Relaxed surfaces of Sr2Rh3Sn (R-3m)

Miller indices refer to the conventional cell with roughly a = 5.8 Å, c = 12.9 Å. A slab's termination, or an adsorbate's site, needn't be the most stable one. Unless it was free, the lattice is the bulk crystal's, which may come from another functional.

A (10-11) slab (12 Rh, 4 Sn and 8 Sr atoms), relaxed in r2SCAN:
24
Lattice="5.7922 0 0 0 9.1309 0 0 0 24.7353" pbc="T T F"
Rh 2.896 5.654 8.004
Sr 0 6.838 8.125
Sr 2.896 2.579 8.228
Sn 2.896 7.412 9.909
Sn 0 2.759 10.036
Rh 1.339 0.407 10.088
Rh 4.453 0.407 10.088
Rh 1.521 4.898 10.087
Rh 4.271 4.898 10.087
Sr 2.896 2.575 11.759
Sr 0 7.119 11.759
Rh 2.896 8.675 12.318
Rh 0 4.075 12.417
Sr 0 1.044 12.977
Sr 2.896 5.631 12.976
Rh 1.557 3.212 14.647
Rh 4.235 3.212 14.647
Rh 1.375 7.853 14.649
Rh 4.418 7.853 14.649
Sn 2.896 0.861 14.699
Sn 0 5.338 14.826
Sr 0 1.04 16.508
Sr 2.896 5.913 16.611
Rh 0 7.096 16.731

A (10-11) slab with CO added as an adsorbate (1 C, 1 O, 12 Rh, 4 Sn and 8 Sr atoms), relaxed in r2SCAN with the first 15 atoms held:
26
Lattice="5.7922 0 0 0 9.1309 0 0 0 24.7353" pbc="T T F"
Rh 2.896 5.654 6.754
Sr 0 6.838 6.875
Sr 2.896 2.579 6.978
Sn 2.896 7.412 8.659
Rh 1.339 0.407 8.838
Rh 4.453 0.407 8.838
Sn 0 2.759 8.786
Rh 1.521 4.898 8.837
Rh 4.271 4.898 8.837
Sr 2.896 2.575 10.509
Sr 0 7.119 10.509
Rh 2.896 8.675 11.068
Rh 0 4.075 11.167
Sr 0 1.044 11.727
Sr 2.896 5.631 11.726
Rh 4.383 7.836 13.34
Rh 1.53 3.221 13.392
Rh 4.23 3.232 13.395
Rh 1.337 7.816 13.365
Sn 2.862 0.866 13.465
Sn 5.784 5.381 13.548
Sr 5.733 1.105 15.279
Sr 2.898 5.863 15.488
Rh 0.097 7.182 15.551
C 5.102 6.64 17.077
O 4.346 6.123 17.837
